Relaxed structures: Pmmn RuB2(001) on Fm-3m ZrO2(111)

6 cells of RuB2(001) on 7 of ZrO2(111), with [310] along [2-31]; the film is strained by +2.3% and −4.1% in the plane and +0.4% along its normal. The learned potential PET-MAD placed the film on the substrate, for up to three pairs of terminations. DFT then relaxed up to 6 Å on each side of the interface, with the rest of the substrate held and the rest of the film rigid, and the same atoms of each slab alone.

The interface (72 B, 98 O, 36 Ru and 49 Zr atoms), relaxed in r2SCAN+rVV10:
255
Lattice="-1.7963 9.3339 0 -7.1852 -6.2226 0 0 0 44.8" pbc="T T F"
O -7.182 -4.148 6.508
O -5.386 -1.037 6.508
O -1.793 -1.037 6.508
O -7.182 2.074 6.508
O -3.59 2.074 6.508
O -5.386 5.186 6.508
O -1.793 5.186 6.508
Zr -5.391 -3.12 7.302
Zr -7.187 -0.008 7.302
Zr -3.594 -0.008 7.302
Zr -5.391 3.103 7.302
Zr -1.798 3.103 7.302
Zr -3.594 6.214 7.302
Zr -1.798 9.326 7.302
O -7.183 -2.076 8.042
O -3.591 -2.076 8.042
O -5.387 1.035 8.042
O -1.794 1.035 8.042
O -7.183 4.146 8.042
O -3.591 4.146 8.042
O -1.794 7.258 8.042
O -5.388 -3.113 9.45
O -7.184 -0.002 9.45
O -3.592 -0.002 9.45
O -5.388 3.109 9.45
O -1.796 3.109 9.45
O -3.592 6.221 9.45
O -1.796 9.332 9.45
Zr -7.19 -2.076 10.195
Zr -3.597 -2.076 10.195
Zr -5.393 1.035 10.195
Zr -1.801 1.035 10.195
Zr -7.19 4.146 10.195
Zr -3.597 4.146 10.195
Zr -1.801 7.257 10.195
O -7.184 -4.15 10.924
O -5.388 -1.039 10.924
O -1.796 -1.039 10.924
O -7.184 2.073 10.924
O -3.592 2.072 10.924
O -5.388 5.184 10.924
O -1.796 5.184 10.924
O -7.185 -2.074 12.394
O -3.593 -2.074 12.394
O -5.389 1.037 12.394
O -1.796 1.037 12.394
O -7.185 4.148 12.394
O -3.593 4.148 12.394
O -1.796 7.26 12.394
Zr -7.185 -4.148 13.127
Zr -5.389 -1.037 13.127
Zr -1.796 -1.037 13.127
Zr -7.185 2.074 13.127
Zr -3.593 2.074 13.127
Zr -5.389 5.186 13.127
Zr -1.796 5.186 13.127
O -5.389 -3.111 13.861
O -7.185 0 13.861
O -3.593 0 13.861
O 0 0 13.861
O -5.389 3.111 13.861
O -1.796 3.111 13.861
O -3.593 6.223 13.861
O -7.185 -4.148 15.327
O -5.389 -1.037 15.327
O -1.796 -1.037 15.327
O -7.185 2.074 15.327
O -3.593 2.074 15.327
O -5.389 5.186 15.327
O -1.796 5.186 15.327
Zr -5.389 -3.111 16.061
Zr -7.185 0 16.061
Zr -3.593 0 16.061
Zr 0 0 16.061
Zr -5.389 3.111 16.061
Zr -1.796 3.111 16.061
Zr -3.593 6.223 16.061
O -7.185 -2.074 16.794
O -3.593 -2.074 16.794
O -5.389 1.037 16.794
O -1.796 1.037 16.794
O -7.185 4.148 16.794
O -3.593 4.148 16.794
O -1.796 7.26 16.794
O -5.389 -3.111 18.261
O -7.185 0 18.261
O -3.593 0 18.261
O 0 0 18.261
O -5.389 3.111 18.261
O -1.796 3.111 18.261
O -3.593 6.223 18.261
Zr -7.185 -2.074 18.994
Zr -3.593 -2.074 18.994
Zr -5.389 1.037 18.994
Zr -1.796 1.037 18.994
Zr -7.185 4.148 18.994
Zr -3.593 4.148 18.994
Zr -1.796 7.26 18.994
O -7.185 -4.148 19.727
O -5.389 -1.037 19.727
O -1.796 -1.037 19.727
O -7.185 2.074 19.727
O -3.593 2.074 19.727
O -5.389 5.186 19.727
O -1.796 5.186 19.727
O -3.594 -2.159 21.199
O -7.226 -2.091 21.205
O -5.463 1.058 21.166
O -1.721 1.062 21.167
O -3.582 4.215 21.196
O -1.767 7.243 21.195
O -7.184 4.149 21.276
Zr -1.835 -0.997 21.946
Zr -3.582 2.01 21.918
Zr -7.19 2.051 21.919
Zr -5.376 5.184 21.915
Zr -1.788 5.183 21.909
Zr -7.202 -4.135 21.951
Zr -5.354 -1.021 21.956
O -3.597 0.005 22.366
O -5.449 -3.04 22.722
O -7.152 -0.012 22.698
O -0.075 -0.043 22.72
O -5.269 3.054 22.659
O -1.857 3.064 22.695
O -3.554 6.296 22.731
O -5.447 5.153 24.005
O -7.162 2.184 24.054
O -1.762 5.126 24.081
O -7.188 -4.172 24.15
O -5.232 -0.94 24.175
O -1.98 -0.886 24.2
O -3.567 1.855 24.236
Zr -5.366 -3.181 24.84
Zr -7.152 0.011 24.823
Zr -0.04 -0.033 24.84
Zr -5.347 3.072 24.752
Zr -1.851 3.161 24.839
Zr -3.55 6.207 24.798
Zr -3.631 -0.05 25.293
O -3.621 4.15 25.424
O -1.806 7.27 25.375
O -7.136 -1.961 25.608
O -3.618 -2.297 25.656
O -7.047 4.192 25.723
O -5.583 1.115 25.763
O -1.642 1.072 25.887
Ru -7.669 -1.311 27.631
Ru -6.719 1.356 27.641
Ru -2.245 -0.118 27.698
Ru -1.383 2.315 27.716
Ru -5.888 3.998 27.667
Ru -4.951 6.593 27.682
B -4.163 -0.932 28.337
B -5.055 -3.547 28.388
B -6.694 -3.065 28.413
B -5.789 -0.462 28.37
B -0.334 0.533 28.442
B -3.297 1.618 28.383
B -4.886 2.237 28.401
B -7.704 3.118 28.416
B -2.354 4.165 28.387
B -4.006 4.796 28.418
B -1.406 6.746 28.4
B -3.042 7.359 28.369
B -4.021 -2.463 29.548
B -6.795 -1.531 29.538
B -5.88 1.055 29.535
B -1.373 -0.526 29.573
B -3.145 0.095 29.56
B -7.613 1.639 29.562
B -0.484 2.079 29.593
B -2.229 2.704 29.579
B -4.986 3.678 29.571
B -6.725 4.267 29.56
B -1.333 5.28 29.551
B -4.08 6.269 29.567
Ru -5.852 -3.302 30.426
Ru -4.971 -0.703 30.421
Ru -4.07 1.892 30.427
Ru -3.157 4.474 30.427
Ru -2.246 7.051 30.435
Ru -8.51 3.413 30.456
Ru -7.652 -1.233 31.629
Ru -2.257 -0.204 31.632
Ru -6.75 1.357 31.63
Ru -1.362 2.392 31.638
Ru -5.855 3.948 31.632
Ru -4.954 6.539 31.635
B -4.99 -3.616 32.478
B -6.715 -3.006 32.477
B -4.092 -1.023 32.478
B -5.817 -0.413 32.477
B -0.428 0.624 32.477
B -3.194 1.57 32.478
B -4.919 2.179 32.477
B -7.684 3.125 32.478
B -2.296 4.162 32.478
B -4.021 4.772 32.477
B -1.397 6.755 32.478
B -3.123 7.365 32.477
B -4.021 -2.486 33.612
B -6.785 -1.545 33.61
B -1.396 -0.507 33.61
B -3.122 0.107 33.612
B -5.886 1.048 33.61
B -7.613 1.662 33.612
B -0.498 2.085 33.61
B -2.224 2.7 33.612
B -4.988 3.641 33.61
B -6.715 4.255 33.612
B -1.326 5.292 33.612
B -4.09 6.234 33.61
Ru -5.853 -3.311 34.452
Ru -4.955 -0.718 34.452
Ru -4.057 1.875 34.452
Ru -8.547 3.43 34.452
Ru -3.158 4.467 34.452
Ru -2.26 7.06 34.452
Ru -7.646 -1.234 35.645
Ru -2.257 -0.197 35.645
Ru -6.748 1.359 35.645
Ru -1.359 2.396 35.645
Ru -5.849 3.952 35.645
Ru -4.951 6.544 35.645
B -4.968 -3.615 36.511
B -6.732 -3.002 36.512
B -4.07 -1.022 36.511
B -5.834 -0.41 36.512
B -0.445 0.627 36.512
B -3.172 1.57 36.511
B -4.936 2.183 36.512
B -7.662 3.126 36.511
B -2.273 4.163 36.511
B -4.038 4.776 36.512
B -1.375 6.756 36.511
B -3.139 7.369 36.512
B -3.958 -2.513 37.69
B -6.844 -1.514 37.694
B -1.455 -0.477 37.694
B -3.06 0.079 37.69
B -5.946 1.079 37.694
B -7.551 1.635 37.69
B -0.557 2.116 37.694
B -2.162 2.672 37.69
B -5.048 3.672 37.694
B -6.653 4.228 37.69
B -1.264 5.265 37.69
B -4.15 6.265 37.694
Ru -5.848 -3.308 38.347
Ru -4.95 -0.715 38.347
Ru -4.052 1.878 38.347
Ru -8.543 3.434 38.347
Ru -3.154 4.471 38.347
Ru -2.256 7.063 38.347

The strained slab of Pmmn RuB2(001) alone (72 B and 36 Ru atoms), relaxed in r2SCAN+rVV10:
108
Lattice="-1.7963 9.3339 0 -7.1852 -6.2226 0 0 0 24" pbc="T T F"
Ru -7.667 -1.306 6.675
Ru -2.279 -0.269 6.675
Ru -6.769 1.286 6.675
Ru -1.38 2.323 6.675
Ru -5.871 3.879 6.675
Ru -4.973 6.472 6.675
B -5.056 -3.664 7.345
B -6.687 -3.099 7.345
B -4.157 -1.071 7.345
B -5.789 -0.506 7.345
B -0.4 0.531 7.345
B -3.259 1.522 7.345
B -4.891 2.087 7.345
B -7.75 3.077 7.345
B -2.361 4.115 7.345
B -3.993 4.68 7.345
B -1.463 6.707 7.345
B -3.094 7.272 7.345
B -4.054 -2.559 8.525
B -6.791 -1.611 8.525
B -1.402 -0.574 8.525
B -3.156 0.034 8.525
B -5.893 0.982 8.525
B -7.647 1.589 8.525
B -0.504 2.019 8.525
B -2.258 2.626 8.525
B -4.994 3.575 8.525
B -6.749 4.182 8.525
B -1.36 5.219 8.525
B -4.096 6.168 8.525
Ru -5.871 -3.38 9.378
Ru -4.973 -0.788 9.378
Ru -4.075 1.805 9.378
Ru -8.566 3.361 9.378
Ru -3.177 4.398 9.378
Ru -2.279 6.991 9.378
Ru -7.669 -1.309 10.584
Ru -2.28 -0.272 10.584
Ru -6.77 1.284 10.584
Ru -1.382 2.321 10.584
Ru -5.872 3.876 10.584
Ru -4.974 6.469 10.584
B -5.009 -3.688 11.434
B -6.735 -3.078 11.433
B -4.111 -1.095 11.434
B -5.836 -0.485 11.433
B -0.448 0.552 11.433
B -3.213 1.498 11.434
B -4.938 2.108 11.433
B -7.704 3.053 11.434
B -2.315 4.09 11.434
B -4.04 4.7 11.433
B -1.417 6.683 11.434
B -3.142 7.293 11.433
B -4.04 -2.558 12.568
B -6.804 -1.616 12.566
B -1.415 -0.579 12.566
B -3.142 0.035 12.568
B -5.906 0.976 12.566
B -7.633 1.591 12.568
B -0.517 2.013 12.566
B -2.244 2.628 12.568
B -5.008 3.569 12.566
B -6.734 4.183 12.568
B -1.345 5.22 12.568
B -4.11 6.162 12.566
Ru -5.872 -3.383 13.408
Ru -4.974 -0.79 13.408
Ru -4.076 1.803 13.408
Ru -8.567 3.358 13.408
Ru -3.178 4.396 13.408
Ru -2.28 6.988 13.408
Ru -7.665 -1.306 14.601
Ru -2.276 -0.269 14.601
Ru -6.767 1.287 14.601
Ru -1.378 2.324 14.601
Ru -5.869 3.88 14.601
Ru -4.971 6.473 14.601
B -4.987 -3.687 15.467
B -6.752 -3.074 15.468
B -4.089 -1.094 15.467
B -5.853 -0.481 15.468
B -0.464 0.556 15.468
B -3.191 1.498 15.467
B -4.955 2.111 15.468
B -7.682 3.054 15.467
B -2.293 4.091 15.467
B -4.057 4.704 15.468
B -1.395 6.684 15.467
B -3.159 7.297 15.468
B -3.977 -2.585 16.646
B -6.864 -1.586 16.65
B -1.475 -0.549 16.65
B -3.079 0.008 16.646
B -5.965 1.007 16.65
B -7.57 1.563 16.646
B -0.577 2.044 16.65
B -2.181 2.6 16.646
B -5.067 3.6 16.65
B -6.672 4.156 16.646
B -1.283 5.193 16.646
B -4.169 6.193 16.65
Ru -5.868 -3.379 17.303
Ru -4.97 -0.787 17.303
Ru -4.072 1.806 17.303
Ru -8.562 3.362 17.303
Ru -3.173 4.399 17.303
Ru -2.275 6.991 17.303
